Relaxed crystal structures

Be8Si7CAs4P12 (P1), relaxed in HSE06:
{"group": "P1", "cell": {"a": 7.229, "b": 11.333, "c": 7.222, "alpha": 71.49, "beta": 89.89, "gamma": 71.54}, "sites": [["Be", "1a", 0.5647, 0.1281, 0.5652], ["Be", "1a", 0.1794, 0.3649, 0.6801], ["Be", "1a", 0.8076, 0.6388, 0.3102], ["Be", "1a", 0.4233, 0.8759, 0.4393], ["Be", "1a", 0.0626, 0.1265, 0.0658], ["Be", "1a", 0.6928, 0.3654, 0.1968], ["Be", "1a", 0.3185, 0.6154, 0.8215], ["Be", "1a", 0.9389, 0.8775, 0.9247], ["C", "1a", 0.0476, 0.1271, 0.5652], ["Si", "1a", 0.6915, 0.3674, 0.6925], ["Si", "1a", 0.2994, 0.6265, 0.3159], ["Si", "1a", 0.9384, 0.878, 0.4529], ["Si", "1a", 0.5498, 0.1263, 0.0661], ["Si", "1a", 0.1785, 0.3669, 0.2105], ["Si", "1a", 0.8, 0.626, 0.8164], ["Si", "1a", 0.4238, 0.8766, 0.9406], ["As", "1a", 0.3439, 0.0145, 0.6111], ["As", "1a", 0.6304, 0.5037, 0.366], ["As", "1a", 0.8807, -0.0016, 0.1195], ["As", "1a", 0.1256, 0.4886, 0.8749], ["P", "1a", 0.8834, 0.017, 0.6286], ["P", "1a", 0.0091, 0.233, 0.7372], ["P", "1a", 0.9943, 0.233, 0.2873], ["P", "1a", 0.1055, 0.5031, 0.3866], ["P", "1a", 0.2533, 0.7456, 0.5172], ["P", "1a", 0.2384, 0.7457, 0.9954], ["P", "1a", 0.3596, -0.0013, 0.1378], ["P", "1a", 0.5006, 0.2502, 0.2628], ["P", "1a", 0.4867, 0.25, 0.7455], ["P", "1a", 0.624, 0.4897, 0.892], ["P", "1a", 0.7475, 0.7587, -0.0012], ["P", "1a", 0.7333, 0.7589, 0.5015]]}

TiBe8Si7As4P12 (P1), relaxed in HSE06:
{"group": "P1", "cell": {"a": 7.309, "b": 11.581, "c": 7.325, "alpha": 71.66, "beta": 90.02, "gamma": 71.57}, "sites": [["Be", "1a", 0.5647, 0.1281, 0.5652], ["Be", "1a", 0.1867, 0.3743, 0.6867], ["Be", "1a", 0.8154, 0.6225, 0.3183], ["Be", "1a", 0.4367, 0.8699, 0.4342], ["Be", "1a", 0.065, 0.1264, 0.0665], ["Be", "1a", 0.6815, 0.3734, 0.1826], ["Be", "1a", 0.3123, 0.633, 0.8133], ["Be", "1a", 0.9322, 0.8675, 0.9423], ["Ti", "1a", 0.043, 0.1293, 0.5651], ["Si", "1a", 0.6809, 0.3747, 0.7026], ["Si", "1a", 0.3019, 0.6262, 0.3164], ["Si", "1a", 0.9311, 0.8694, 0.4473], ["Si", "1a", 0.5514, 0.1263, 0.0662], ["Si", "1a", 0.1864, 0.3756, 0.1931], ["Si", "1a", 0.8011, 0.6265, 0.8161], ["Si", "1a", 0.4362, 0.8715, 0.9514], ["As", "1a", 0.3852, -0.0047, 0.6238], ["As", "1a", 0.6294, 0.4972, 0.3726], ["As", "1a", 0.8795, -0.001, 0.1204], ["As", "1a", 0.1323, 0.5044, 0.8666], ["P", "1a", 0.8586, -0.0114, 0.6419], ["P", "1a", -0.002, 0.2573, 0.7688], ["P", "1a", 0.9895, 0.257, 0.2334], ["P", "1a", 0.1155, 0.4985, 0.3864], ["P", "1a", 0.2508, 0.7506, 0.5085], ["P", "1a", 0.2387, 0.7507, 0.9998], ["P", "1a", 0.3642, -0.0005, 0.1372], ["P", "1a", 0.5032, 0.2494, 0.2599], ["P", "1a", 0.4896, 0.2494, 0.7492], ["P", "1a", 0.608, 0.5035, 0.8864], ["P", "1a", 0.7524, 0.7454, 0.0167], ["P", "1a", 0.7392, 0.7453, 0.4967]]}

Be7HgSi8As4P12 (P1), relaxed in HSE06:
{"group": "P1", "cell": {"a": 7.384, "b": 11.6, "c": 7.386, "alpha": 71.5, "beta": 89.9, "gamma": 71.6}, "sites": [["Hg", "1a", 0.567, 0.1302, 0.5647], ["Be", "1a", 0.1745, 0.3768, 0.6864], ["Be", "1a", 0.8148, 0.6279, 0.3152], ["Be", "1a", 0.4345, 0.8675, 0.4289], ["Be", "1a", 0.0647, 0.1281, 0.0651], ["Be", "1a", 0.6898, 0.3766, 0.1792], ["Be", "1a", 0.3152, 0.6281, 0.815], ["Be", "1a", 0.9416, 0.8669, 0.9458], ["Si", "1a", 0.0541, 0.1243, 0.567], ["Si", "1a", 0.6869, 0.3767, 0.7013], ["Si", "1a", 0.3056, 0.62, 0.3189], ["Si", "1a", 0.9417, 0.8696, 0.4449], ["Si", "1a", 0.5503, 0.1296, 0.0644], ["Si", "1a", 0.1773, 0.3769, 0.191], ["Si", "1a", 0.7982, 0.6343, 0.8119], ["Si", "1a", 0.4321, 0.8701, 0.9542], ["As", "1a", 0.3666, -0.0168, 0.6258], ["As", "1a", 0.6332, 0.4978, 0.3722], ["As", "1a", 0.8792, 0.002, 0.1198], ["As", "1a", 0.1209, 0.5063, 0.8663], ["P", "1a", 0.8972, -0.0174, 0.647], ["P", "1a", 0.0013, 0.2485, 0.7611], ["P", "1a", 0.9916, 0.2483, 0.2487], ["P", "1a", 0.1127, 0.4981, 0.3856], ["P", "1a", 0.2556, 0.7443, 0.5066], ["P", "1a", 0.2435, 0.7444, 1.0068], ["P", "1a", 0.3628, 0.0019, 0.1338], ["P", "1a", 0.494, 0.2672, 0.2275], ["P", "1a", 0.4783, 0.2673, 0.7639], ["P", "1a", 0.6171, 0.5059, 0.8833], ["P", "1a", 0.7498, 0.7521, 0.0113], ["P", "1a", 0.7406, 0.7521, 0.4946]]}

Be8Si8SbAs3P12 (C2), relaxed in HSE06:
{"group": "C2", "cell": {"a": 10.394, "b": 10.382, "c": 11.538, "beta": 116.53}, "sites": [["Be", "4c", 0.0639, 0, 0.3705], ["Be", "4c", 0.0645, 0.2496, 0.8722], ["Be", "4c", 0.0674, 0.7414, 0.8633], ["Be", "4c", 0.0685, 0.4978, 0.3759], ["Si", "4c", 0.1908, 0.2554, 0.6275], ["Si", "4c", 0.1909, 0.5052, 0.1263], ["Si", "4c", 0.1912, 0.758, 0.6241], ["Si", "4c", 0.2, 0.0104, 0.1338], ["Sb", "2a", 0, 0.8628, 0], ["As", "2a", 0, 0.3687, 0], ["As", "2b", 0, 0.1187, 0.5], ["As", "2b", 0, 0.62, 0.5], ["P", "4c", 0.1141, 0.3782, 0.7471], ["P", "4c", 0.1199, 0.878, 0.7486], ["P", "4c", 0.1207, 0.1307, 0.252], ["P", "4c", 0.1211, 0.6249, 0.2528], ["P", "4c", 0.2478, 0.8855, 0.4958], ["P", "4c", 0.2496, 0.6353, 0.9993]]}

Be7CdSi8As4P12 (P1), relaxed in HSE06:
{"group": "P1", "cell": {"a": 7.386, "b": 11.6, "c": 7.389, "alpha": 71.49, "beta": 89.9, "gamma": 71.6}, "sites": [["Cd", "1a", 0.5664, 0.1296, 0.5649], ["Be", "1a", 0.1746, 0.3769, 0.6863], ["Be", "1a", 0.8147, 0.6279, 0.3152], ["Be", "1a", 0.4346, 0.8676, 0.4291], ["Be", "1a", 0.0647, 0.1281, 0.065], ["Be", "1a", 0.6898, 0.3766, 0.1793], ["Be", "1a", 0.3152, 0.6282, 0.815], ["Be", "1a", 0.9417, 0.867, 0.9458], ["Si", "1a", 0.0545, 0.124, 0.567], ["Si", "1a", 0.687, 0.3769, 0.7015], ["Si", "1a", 0.3057, 0.62, 0.3188], ["Si", "1a", 0.9421, 0.8695, 0.4448], ["Si", "1a", 0.5501, 0.1299, 0.0643], ["Si", "1a", 0.1772, 0.3772, 0.1907], ["Si", "1a", 0.7982, 0.6344, 0.8118], ["Si", "1a", 0.4321, 0.8701, 0.9543], ["As", "1a", 0.3672, -0.0166, 0.6263], ["As", "1a", 0.6333, 0.4978, 0.3724], ["As", "1a", 0.8791, 0.002, 0.1197], ["As", "1a", 0.1207, 0.5065, 0.8661], ["P", "1a", 0.8975, -0.0176, 0.6465], ["P", "1a", 0.0015, 0.2485, 0.7609], ["P", "1a", 0.9917, 0.2483, 0.2487], ["P", "1a", 0.1127, 0.4982, 0.3854], ["P", "1a", 0.2558, 0.7443, 0.5064], ["P", "1a", 0.2435, 0.7444, 1.007], ["P", "1a", 0.3629, 0.002, 0.1339], ["P", "1a", 0.4935, 0.2674, 0.2275], ["P", "1a", 0.4789, 0.2676, 0.7639], ["P", "1a", 0.6173, 0.506, 0.8834], ["P", "1a", 0.7497, 0.7521, 0.0113], ["P", "1a", 0.7407, 0.7522, 0.4946]]}

Be8SnSi7As4P12 (P1), relaxed in HSE06:
{"group": "P1", "cell": {"a": 7.345, "b": 11.588, "c": 7.35, "alpha": 71.6, "beta": 89.94, "gamma": 71.55}, "sites": [["Be", "1a", 0.5647, 0.1281, 0.5652], ["Be", "1a", 0.1867, 0.3771, 0.6866], ["Be", "1a", 0.8175, 0.6229, 0.3175], ["Be", "1a", 0.4391, 0.8699, 0.4318], ["Be", "1a", 0.0639, 0.1312, 0.0636], ["Be", "1a", 0.6787, 0.3768, 0.1788], ["Be", "1a", 0.3112, 0.636, 0.8112], ["Be", "1a", 0.932, 0.8695, 0.9409], ["Sn", "1a", 0.052, 0.1277, 0.5651], ["Si", "1a", 0.6796, 0.3774, 0.7005], ["Si", "1a", 0.3017, 0.6279, 0.315], ["Si", "1a", 0.9308, 0.8712, 0.4456], ["Si", "1a", 0.5516, 0.1281, 0.0649], ["Si", "1a", 0.1859, 0.3776, 0.1912], ["Si", "1a", 0.8012, 0.6281, 0.8148], ["Si", "1a", 0.4389, 0.8716, 0.9522], ["As", "1a", 0.4039, -0.0106, 0.6242], ["As", "1a", 0.629, 0.4992, 0.3708], ["As", "1a", 0.8793, 0.002, 0.1193], ["As", "1a", 0.132, 0.5071, 0.866], ["P", "1a", 0.8508, -0.011, 0.6424], ["P", "1a", -0.0029, 0.2632, 0.7723], ["P", "1a", 0.9835, 0.2632, 0.2227], ["P", "1a", 0.1166, 0.4995, 0.3855], ["P", "1a", 0.25, 0.7529, 0.5062], ["P", "1a", 0.2391, 0.7529, 0.9989], ["P", "1a", 0.3638, 0.0019, 0.1346], ["P", "1a", 0.5017, 0.2508, 0.2589], ["P", "1a", 0.4904, 0.2509, 0.7484], ["P", "1a", 0.6059, 0.5067, 0.8829], ["P", "1a", 0.7538, 0.7459, 0.0168], ["P", "1a", 0.7416, 0.7458, 0.495]]}

Be7ZnSi8As4P12 (P1), relaxed in HSE06:
{"group": "P1", "cell": {"a": 7.35, "b": 11.551, "c": 7.348, "alpha": 71.52, "beta": 89.91, "gamma": 71.57}, "sites": [["Zn", "1a", 0.5656, 0.129, 0.5649], ["Be", "1a", 0.1791, 0.3747, 0.686], ["Be", "1a", 0.8147, 0.628, 0.3152], ["Be", "1a", 0.4344, 0.8695, 0.4318], ["Be", "1a", 0.0647, 0.1281, 0.0651], ["Be", "1a", 0.6875, 0.3746, 0.1816], ["Be", "1a", 0.3149, 0.6282, 0.8151], ["Be", "1a", 0.9388, 0.8692, 0.9411], ["Si", "1a", 0.0531, 0.1255, 0.5663], ["Si", "1a", 0.6858, 0.3753, 0.7001], ["Si", "1a", 0.304, 0.623, 0.3174], ["Si", "1a", 0.9387, 0.8712, 0.4462], ["Si", "1a", 0.551, 0.1284, 0.065], ["Si", "1a", 0.1803, 0.3754, 0.1938], ["Si", "1a", 0.7998, 0.6311, 0.8135], ["Si", "1a", 0.4328, 0.8715, 0.9515], ["As", "1a", 0.3728, -0.0089, 0.623], ["As", "1a", 0.632, 0.4987, 0.371], ["As", "1a", 0.8797, 0.0011, 0.1195], ["As", "1a", 0.125, 0.5036, 0.8675], ["P", "1a", 0.8821, -0.0094, 0.6419], ["P", "1a", 0.0017, 0.2493, 0.7608], ["P", "1a", 0.9906, 0.2491, 0.2481], ["P", "1a", 0.1131, 0.4989, 0.3859], ["P", "1a", 0.2542, 0.7469, 0.5082], ["P", "1a", 0.2417, 0.7469, 1.0028], ["P", "1a", 0.3631, 0.0011, 0.135], ["P", "1a", 0.4976, 0.2594, 0.2424], ["P", "1a", 0.4838, 0.2594, 0.7567], ["P", "1a", 0.6156, 0.5034, 0.8847], ["P", "1a", 0.7507, 0.7513, 0.0108], ["P", "1a", 0.7401, 0.7513, 0.4959]]}

Be8GeSi7As4P12 (P1), relaxed in HSE06:
{"group": "P1", "cell": {"a": 7.31, "b": 11.518, "c": 7.315, "alpha": 71.57, "beta": 89.93, "gamma": 71.56}, "sites": [["Be", "1a", 0.5647, 0.1281, 0.5652], ["Be", "1a", 0.1854, 0.3732, 0.6856], ["Be", "1a", 0.8156, 0.6265, 0.316], ["Be", "1a", 0.4359, 0.8711, 0.4342], ["Be", "1a", 0.0646, 0.1288, 0.0648], ["Be", "1a", 0.6831, 0.3731, 0.1836], ["Be", "1a", 0.3138, 0.6302, 0.8141], ["Be", "1a", 0.934, 0.8711, 0.937], ["Ge", "1a", 0.0522, 0.1267, 0.5658], ["Si", "1a", 0.6833, 0.3741, 0.699], ["Si", "1a", 0.3018, 0.627, 0.3156], ["Si", "1a", 0.9333, 0.8725, 0.4476], ["Si", "1a", 0.5518, 0.127, 0.0655], ["Si", "1a", 0.1847, 0.3742, 0.1963], ["Si", "1a", 0.8016, 0.627, 0.8156], ["Si", "1a", 0.4356, 0.8725, 0.9494], ["As", "1a", 0.3882, -0.0034, 0.6206], ["As", "1a", 0.6303, 0.4996, 0.3699], ["As", "1a", 0.8804, 0.0004, 0.1195], ["As", "1a", 0.131, 0.5018, 0.8685], ["P", "1a", 0.8592, -0.0034, 0.6387], ["P", "1a", 0.0014, 0.2537, 0.7644], ["P", "1a", 0.9875, 0.2536, 0.2402], ["P", "1a", 0.1144, 0.4997, 0.3863], ["P", "1a", 0.2516, 0.7506, 0.5094], ["P", "1a", 0.2394, 0.7506, 0.9982], ["P", "1a", 0.3636, 0.0003, 0.136], ["P", "1a", 0.5021, 0.2501, 0.2601], ["P", "1a", 0.4899, 0.2501, 0.748], ["P", "1a", 0.6114, 0.5016, 0.8856], ["P", "1a", 0.7528, 0.7487, 0.0123], ["P", "1a", 0.74, 0.7487, 0.4971]]}

ZrBe8Si7As4P12 (P1), relaxed in HSE06:
{"group": "P1", "cell": {"a": 7.322, "b": 11.665, "c": 7.348, "alpha": 71.72, "beta": 90.05, "gamma": 71.5}, "sites": [["Be", "1a", 0.5647, 0.1281, 0.5652], ["Be", "1a", 0.1897, 0.3784, 0.6869], ["Be", "1a", 0.8174, 0.6202, 0.3194], ["Be", "1a", 0.4392, 0.8701, 0.4326], ["Be", "1a", 0.0663, 0.1287, 0.0653], ["Be", "1a", 0.6808, 0.3765, 0.1791], ["Be", "1a", 0.3115, 0.6385, 0.8108], ["Be", "1a", 0.9314, 0.8662, 0.946], ["Zr", "1a", 0.0346, 0.1326, 0.5634], ["Si", "1a", 0.6799, 0.3783, 0.7046], ["Si", "1a", 0.3032, 0.6277, 0.3158], ["Si", "1a", 0.9298, 0.868, 0.4457], ["Si", "1a", 0.5525, 0.1278, 0.0656], ["Si", "1a", 0.1895, 0.3798, 0.1886], ["Si", "1a", 0.8021, 0.6281, 0.8155], ["Si", "1a", 0.4391, 0.8717, 0.9531], ["As", "1a", 0.3934, -0.0086, 0.6261], ["As", "1a", 0.6301, 0.497, 0.3738], ["As", "1a", 0.8801, 0.0005, 0.1204], ["As", "1a", 0.1351, 0.5096, 0.864], ["P", "1a", 0.8519, -0.0196, 0.6459], ["P", "1a", -0.0031, 0.2667, 0.7746], ["P", "1a", 0.9894, 0.2662, 0.2182], ["P", "1a", 0.1185, 0.4996, 0.3855], ["P", "1a", 0.2509, 0.7529, 0.5058], ["P", "1a", 0.2395, 0.753, 1.0006], ["P", "1a", 0.3659, 0.0012, 0.1361], ["P", "1a", 0.5052, 0.2505, 0.2589], ["P", "1a", 0.4925, 0.2508, 0.7493], ["P", "1a", 0.6051, 0.5083, 0.8849], ["P", "1a", 0.7538, 0.7437, 0.0204], ["P", "1a", 0.7405, 0.7434, 0.4948]]}
